Relaxed point defects in Al4C2SeS (I-4)

Each is one defect in a periodic cell, named by the atoms that it adds and removes. Nearby atoms may have rearranged, and its site needn't be the most stable one. Unless it was free, the lattice is the bulk crystal's, which may come from another functional.

One interstitial H atom (Al32C16HS8Se8, charge +1), loosely relaxed in r2SCAN:
65
Lattice="-10.1979 0 0 0 -10.1979 0 -5.0989 -5.0989 9.7408" pbc="T T T"
Se -2.553 -7.639 0.004
C -10.193 -5.093 0.006
Se -7.649 -2.544 0.003
Se -2.542 -2.537 0.023
Al -4.254 -8.941 1.229
Al -5.972 -6.35 1.238
Al -0.856 -6.345 1.238
Al -4.246 -3.864 1.246
Al -9.337 -3.85 1.246
Al -5.947 -1.251 1.233
Al -9.327 -8.991 1.263
Al -0.937 -1.266 1.408
S -7.665 -10.215 2.422
C -10.202 -7.678 2.414
C -5.102 -7.648 2.428
S -7.65 -5.101 2.429
S -2.544 -5.103 2.435
C -5.1 -2.553 2.432
S -2.556 -10.18 2.457
C -10.186 -2.563 2.469
Al -3.815 -11.9 3.644
Al -11.492 -8.505 3.644
Al -6.397 -8.505 3.625
Al -8.89 -6.802 3.61
Al -3.797 -6.788 3.625
Al -11.503 -3.43 3.648
Al -6.402 -3.409 3.627
Al -8.892 -11.887 3.657
C -12.744 -12.742 4.868
C -7.639 -12.746 4.877
Se -10.193 -10.195 4.88
Se -5.104 -10.196 4.865
C -12.745 -7.647 4.868
C -7.645 -7.648 4.862
Se -10.187 -5.113 4.853
Se -5.095 -5.096 4.865
Al -11.886 -11.497 6.111
Al -6.793 -11.48 6.104
Al -8.503 -8.886 6.111
Al -3.402 -8.901 6.102
Al -11.859 -6.406 6.091
Al -6.785 -6.389 6.09
Al -8.516 -3.798 6.096
Al -3.398 -3.801 6.09
S -10.191 -12.742 7.301
S -5.085 -12.729 7.292
C -12.746 -10.197 7.306
C -7.642 -10.183 7.31
S -10.186 -7.645 7.311
S -5.089 -7.634 7.3
C -12.703 -5.084 7.274
C -7.646 -5.094 7.295
Al -6.382 -14.315 8.416
Al -13.951 -5.993 8.425
Al -11.42 -14.425 8.485
Al -14.044 -11.043 8.505
Al -8.951 -11.046 8.491
Al -11.443 -9.336 8.493
Al -6.343 -9.332 8.509
Al -8.943 -5.952 8.499
H -5.715 -6.01 9.29
Se -12.784 -12.786 9.728
C -10.205 -10.205 9.738
C -10.192 -5.097 9.737
C -5.131 -5.138 9.669

One interstitial H atom (Al32C16HS8Se8, charge -1), loosely relaxed in r2SCAN:
65
Lattice="-10.1979 0 0 0 -10.1979 0 -5.0989 -5.0989 9.7408" pbc="T T T"
Se -2.546 -7.655 0.014
C -10.194 -5.106 0.008
C -5.095 -5.106 0.008
Se -7.642 -2.556 0.015
C -10.193 -0.007 0.01
C -5.094 -10.204 0.102
Al -9.315 -8.954 1.228
Al -5.961 -6.367 1.229
Al -0.853 -6.356 1.244
Al -9.337 -3.856 1.242
Al -4.229 -3.844 1.229
Al -0.877 -1.258 1.227
Al -4.24 -8.96 1.284
Al -5.947 -1.25 1.286
C -10.187 -7.665 2.43
S -7.64 -5.111 2.431
S -2.547 -5.101 2.43
C -10.202 -2.55 2.428
S -7.654 -10.205 2.454
S -2.536 -10.207 2.459
C -5.097 -7.64 2.455
C -5.092 -2.573 2.457
Al -8.901 -11.894 3.629
Al -3.794 -11.899 3.642
Al -11.488 -8.517 3.632
Al -6.396 -8.513 3.639
Al -8.887 -6.799 3.62
Al -3.79 -6.787 3.638
Al -11.502 -3.415 3.617
Al -6.401 -3.428 3.639
Se -10.194 -5.108 4.801
Se -10.194 -10.206 4.867
Se -5.097 -10.205 4.876
C -12.735 -7.652 4.871
C -7.646 -7.655 4.879
Se -5.096 -5.109 4.868
C -12.739 -2.562 4.88
C -7.653 -2.561 4.87
Al -11.88 -11.503 6.12
Al -6.79 -11.516 6.116
Al -8.507 -8.909 6.119
Al -3.402 -8.895 6.116
Al -11.855 -6.399 6.116
Al -6.777 -6.402 6.118
Al -8.533 -3.817 6.115
Al -3.413 -3.812 6.12
S -10.174 -12.684 7.3
S -5.095 -12.745 7.312
C -12.755 -10.207 7.31
C -7.633 -10.205 7.31
S -10.211 -7.726 7.298
S -5.095 -7.666 7.312
C -12.79 -5.127 7.296
H -10.192 -5.104 7.346
C -7.596 -5.087 7.294
Al -11.313 -14.568 8.388
Al -9.074 -5.84 8.387
Al -6.333 -14.445 8.503
Al -14.038 -11.077 8.519
Al -8.943 -11.054 8.503
Al -11.445 -9.356 8.502
Al -6.352 -9.333 8.519
Al -14.054 -5.966 8.505
Se -12.719 -12.784 9.709
Se -7.672 -7.626 9.708

One interstitial H atom (Al32C16HS8Se8, atomic moments summing to 0.5 μB), loosely relaxed in r2SCAN:
65
Lattice="-10.1979 0 0 0 -10.1979 0 -5.0989 -5.0989 9.7408" pbc="T T T"
Se -2.545 -7.652 0.007
C -10.193 -5.107 0.005
C -5.095 -5.107 0.008
Se -7.644 -2.559 0.008
C -10.194 -0.01 0.003
C -5.091 -10.208 0.054
Al -9.324 -8.956 1.234
Al -5.956 -6.361 1.238
Al -0.854 -6.352 1.245
Al -9.334 -3.86 1.244
Al -4.235 -3.853 1.24
Al -0.867 -1.259 1.234
Al -4.227 -8.951 1.261
Al -5.964 -1.261 1.261
S -7.647 -10.205 2.443
S -2.541 -10.206 2.443
C -10.189 -7.658 2.434
C -5.095 -7.651 2.446
S -7.644 -5.111 2.439
S -2.546 -5.102 2.439
C -10.196 -2.556 2.434
C -5.094 -2.563 2.447
Al -8.897 -11.892 3.631
Al -3.798 -11.891 3.638
Al -11.491 -8.52 3.629
Al -6.393 -8.518 3.635
Al -8.884 -6.805 3.623
Al -3.794 -6.791 3.636
Al -11.505 -3.407 3.623
Al -6.398 -3.422 3.636
Se -10.195 -5.108 4.845
Se -10.194 -10.206 4.867
Se -5.096 -10.204 4.875
C -12.741 -7.661 4.868
C -7.644 -7.661 4.874
Se -5.091 -5.103 4.88
C -12.741 -2.551 4.875
C -7.645 -2.555 4.87
Al -11.884 -11.495 6.112
Al -6.782 -11.508 6.112
Al -8.503 -8.915 6.111
Al -3.408 -8.903 6.113
Al -11.877 -6.422 6.113
Al -6.782 -6.411 6.108
Al -8.514 -3.793 6.114
Al -3.405 -3.799 6.111
H -10.195 -5.098 7.24
S -5.095 -12.757 7.311
S -10.184 -12.705 7.305
C -12.753 -10.206 7.31
C -7.634 -10.206 7.309
S -10.201 -7.705 7.304
S -5.095 -7.654 7.312
C -12.757 -5.117 7.297
C -7.632 -5.1 7.299
Al -11.387 -14.476 8.466
Al -6.347 -14.44 8.512
Al -14.045 -11.072 8.508
Al -8.941 -11.052 8.505
Al -11.447 -9.357 8.505
Al -6.344 -9.339 8.51
Al -14.044 -5.973 8.509
Al -9 -5.937 8.466
Se -12.732 -12.766 9.728
Se -7.66 -7.646 9.73
